Relaxed surfaces of ZnSnIn22O32 (R3m)

Miller indices refer to the conventional cell with roughly a = 13.0 Å, c = 16.0 Å. A slab's termination, or an adsorbate's site, needn't be the most stable one. Unless it was free, the lattice is the bulk crystal's, which may come from another functional.

A (10-11) slab (44 In, 64 O, 2 Sn and 2 Zn atoms), relaxed in r2SCAN+rVV10 with the first 58 atoms held:
112
Lattice="9.2139 0 0 0.0183 9.2138 0 0 0 32.7676" pbc="T T F"
In 4.633 4.59 11.767
Zn 0.04 9.192 11.772
O 5.569 0.941 12.737
O 8.28 3.647 12.737
O 1.123 5.651 12.824
O 3.579 8.102 12.824
In 3.412 1.095 12.891
In 1.191 3.402 12.895
In 8.13 5.804 12.891
In 5.828 8.03 12.895
O 1.206 1.171 12.967
O 3.372 3.298 13.023
O 5.928 5.849 13.023
O 8.059 8.01 12.967
Sn 6.952 2.266 14.065
In 2.352 6.875 14.077
O 3.372 1.223 15.094
O 1.279 3.296 15.096
O 8.002 5.845 15.094
O 5.933 7.941 15.096
In 1.191 1.094 15.198
In 3.467 3.424 15.224
In 5.802 5.754 15.224
In 8.136 8.025 15.198
O 3.582 5.643 15.334
O 1.131 8.099 15.341
O 8.28 0.936 15.442
O 5.618 3.603 15.404
In 0.045 4.581 16.384
In 4.651 9.178 16.384
O 1.123 1.019 17.446
O 3.582 3.529 17.444
O 5.696 5.639 17.444
O 8.211 8.093 17.446
In 3.491 5.734 17.539
In 8.13 1.086 17.6
O 5.928 1.218 17.645
O 8.002 3.289 17.645
In 5.802 3.419 17.554
In 1.19 8.04 17.576
O 1.305 5.853 17.659
O 3.376 7.921 17.659
In 2.352 2.27 18.674
In 6.958 6.866 18.674
O 5.933 3.287 19.742
O 3.376 5.849 19.726
In 5.828 1.085 19.826
O 8.059 1.157 19.807
In 8.136 3.388 19.826
In 1.19 5.767 19.845
O 1.246 7.984 19.794
In 3.463 8.035 19.845
O 3.579 1.014 19.898
O 1.131 3.531 19.9
O 8.211 5.637 19.898
O 5.698 8.09 19.9
In 4.651 4.572 20.981
Zn 0.058 9.174 20.986
In 4.639 9.191 7.028
O 1.051 0.986 8.366
In 5.762 3.459 8.444
O 3.641 3.567 8.404
O 5.632 5.606 8.401
In 3.511 5.715 8.433
O 8.219 8.191 8.368
In 8.126 1.086 8.496
O 5.882 1.212 8.485
O 7.858 3.181 8.512
O 1.418 5.998 8.508
O 3.387 7.958 8.485
In 1.145 8.09 8.489
In 2.313 2.294 9.401
In 6.96 6.879 9.4
In 5.796 1.089 10.618
In 8.129 3.42 10.595
In 1.165 5.772 10.602
In 3.461 8.065 10.63
O 3.546 1.049 10.703
O 8.01 1.185 10.703
O 5.888 3.31 10.67
O 1.13 3.544 10.703
O 8.183 5.666 10.699
O 3.389 5.859 10.654
O 1.257 7.995 10.694
O 5.691 8.086 10.707
O 5.633 0.987 21.98
O 8.235 3.583 21.961
O 1.138 5.616 22.007
O 3.619 8.094 22.014
In 3.458 1.086 22.128
O 1.233 1.167 22.079
O 3.374 3.309 22.09
In 1.163 3.37 22.104
O 5.936 5.82 22.097
In 8.143 5.753 22.099
In 5.86 8.049 22.134
O 8.079 7.96 22.072
In 2.386 6.858 23.254
Sn 6.958 2.21 23.526
O 3.261 1.345 24.235
O 6.089 7.791 24.235
In 1.196 1.009 24.297
O 1.284 3.303 24.256
In 3.491 3.458 24.302
O 3.612 5.582 24.316
In 5.762 5.718 24.307
O 8.033 5.806 24.259
In 8.21 8.01 24.292
O 1.125 8.067 24.323
O 5.59 3.64 24.52
O 8.391 0.84 24.71
In 0.034 4.528 25.702

A (10-11) slab (44 In, 64 O, 2 Sn and 2 Zn atoms), relaxed in r2SCAN+rVV10 with the first 56 atoms held:
112
Lattice="9.2139 0 0 0.0183 9.2138 0 0 0 31.7075" pbc="T T F"
O 5.569 0.941 11.677
O 8.28 3.647 11.677
In 3.412 1.095 11.831
In 1.191 3.402 11.834
O 1.123 5.651 11.764
In 8.13 5.804 11.831
In 5.828 8.03 11.834
O 3.579 8.102 11.764
O 1.206 1.171 11.907
O 8.059 8.01 11.907
O 3.372 3.298 11.963
O 5.928 5.849 11.963
Sn 6.952 2.266 13.005
In 2.352 6.875 13.017
O 3.372 1.223 14.034
O 1.279 3.296 14.036
O 8.002 5.845 14.034
O 5.933 7.941 14.036
In 1.191 1.094 14.137
In 8.136 8.025 14.137
In 3.467 3.424 14.164
In 5.802 5.754 14.164
O 5.618 3.603 14.344
O 3.582 5.643 14.273
O 1.131 8.099 14.281
O 8.28 0.936 14.382
In 0.045 4.581 15.324
In 4.651 9.178 15.324
O 1.123 1.019 16.386
O 3.582 3.529 16.384
O 5.696 5.639 16.384
O 8.211 8.093 16.386
In 8.13 1.086 16.54
In 5.802 3.419 16.494
In 3.491 5.734 16.479
In 1.19 8.04 16.516
O 5.928 1.218 16.585
O 8.002 3.289 16.585
O 1.305 5.853 16.598
O 3.376 7.921 16.598
In 2.352 2.27 17.614
In 6.958 6.866 17.614
O 8.059 1.157 18.746
O 5.933 3.287 18.682
O 3.376 5.849 18.666
O 1.246 7.984 18.734
O 3.579 1.014 18.838
In 5.828 1.085 18.766
In 8.136 3.388 18.766
O 1.131 3.531 18.84
O 8.211 5.637 18.838
In 1.19 5.767 18.785
In 3.463 8.035 18.785
O 5.698 8.09 18.84
In 4.651 4.572 19.921
Zn 0.058 9.174 19.926
O 1.022 0.985 7.358
In 5.779 3.442 7.442
O 3.647 3.592 7.406
O 5.633 5.574 7.406
In 3.496 5.729 7.429
O 8.245 8.194 7.358
In 8.109 1.107 7.471
O 5.972 1.31 7.48
O 7.91 3.245 7.48
O 1.365 5.93 7.478
O 3.3 7.86 7.478
In 1.163 8.067 7.46
In 2.324 2.277 8.323
In 6.95 6.894 8.323
In 5.79 1.084 9.544
In 8.137 3.426 9.544
In 1.16 5.766 9.554
In 3.464 8.066 9.554
O 3.536 1.061 9.652
O 8.016 1.2 9.689
O 5.892 3.328 9.682
O 1.149 3.527 9.656
O 8.164 5.68 9.652
O 3.391 5.834 9.667
O 1.247 7.982 9.679
O 5.702 8.072 9.656
Zn 0.036 9.196 10.705
In 4.638 4.585 10.76
O 5.634 1.037 20.911
O 8.184 3.582 20.911
O 1.115 5.572 20.942
O 3.658 8.11 20.942
In 3.437 1.086 21.037
O 3.35 3.286 21.042
In 8.14 5.779 21.037
O 5.939 5.87 21.042
O 1.228 1.149 21.058
In 1.149 3.344 21.054
O 8.08 7.988 21.058
In 5.886 8.071 21.054
In 2.462 6.765 22.143
Sn 7.046 2.172 22.284
O 5.676 3.545 23.029
O 3.367 1.212 23.208
O 1.317 3.19 23.199
O 8.014 5.85 23.208
O 6.039 7.903 23.199
O 1.22 8.01 23.154
In 1.218 0.941 23.296
In 3.536 3.422 23.259
O 3.678 5.547 23.321
In 5.803 5.684 23.259
In 8.289 7.997 23.296
O 8.586 0.629 24.114
In 4.86 0.044 24.64
In 9.179 4.354 24.64
